Relaxed surfaces of VTa2N5 (Cmcm)

Miller indices refer to the conventional cell with roughly a = 3.8 Å, b = 10.1 Å, c = 10.2 Å. A slab's termination, or an adsorbate's site, needn't be the most stable one. Unless it was free, the lattice is the bulk crystal's, which may come from another functional.

A (001) slab (40 N, 16 Ta and 8 V atoms), relaxed in r2SCAN with the first 38 atoms held:
64
Lattice="5.3581 0 0 2.5277 7.2561 0 0 0 34.9653" pbc="T T F"
Ta 1.376 0.537 11.954
N 1.075 2.509 11.997
Ta 5.318 4.165 11.954
N 5.018 6.137 11.997
N 3.51 3.459 12.466
N 7.453 7.087 12.466
N 2.399 0.936 13.768
V 2.399 3.026 13.768
N 6.342 4.564 13.768
V 6.342 6.654 13.768
N 3.51 3.459 15.069
N 7.453 7.087 15.069
N 1.075 2.509 15.538
N 5.018 6.137 15.538
Ta 1.376 0.537 15.581
Ta 5.318 4.165 15.581
N 2.868 1.119 17.013
Ta 2.567 3.091 16.971
N 6.811 4.747 17.013
Ta 6.51 6.72 16.971
N 0.433 0.169 17.483
N 4.376 3.797 17.483
V 1.544 0.602 18.784
N 1.544 2.692 18.784
V 5.487 4.23 18.784
N 5.487 6.32 18.784
N 0.433 0.169 20.085
N 4.376 3.797 20.085
N 2.868 1.119 20.554
Ta 2.567 3.091 20.597
N 6.811 4.747 20.554
Ta 6.51 6.72 20.597
Ta 1.376 0.537 21.987
N 1.075 2.509 22.03
Ta 5.318 4.165 21.987
N 5.018 6.137 22.03
N 3.51 3.459 22.499
N 7.453 7.087 22.499
N 1.694 1.903 7.848
N 1.233 2.937 8.372
N 5.53 6.271 8.765
V 1.943 0.487 8.993
V 5.827 4.418 9.035
N 0.47 0.124 9.956
N 4.411 3.757 9.969
N 2.875 1.146 10.458
N 6.868 4.753 10.555
Ta 6.643 6.77 10.588
Ta 2.728 3.168 10.692
V 6.262 6.469 23.638
V 2.246 3.104 23.653
N 6.463 4.613 23.657
N 2.273 0.891 23.807
N 3.145 3.381 25.235
N 7.303 6.979 25.295
Ta 1.201 0.569 25.42
N 4.748 5.903 25.525
N 5.987 2.41 25.617
Ta 4.861 3.905 26.156
Ta 6.083 6.516 26.688
Ta 2.289 2.988 26.962
N 2.375 0.899 27.056
N 6.524 4.688 27.258
N 3.946 3.451 27.726
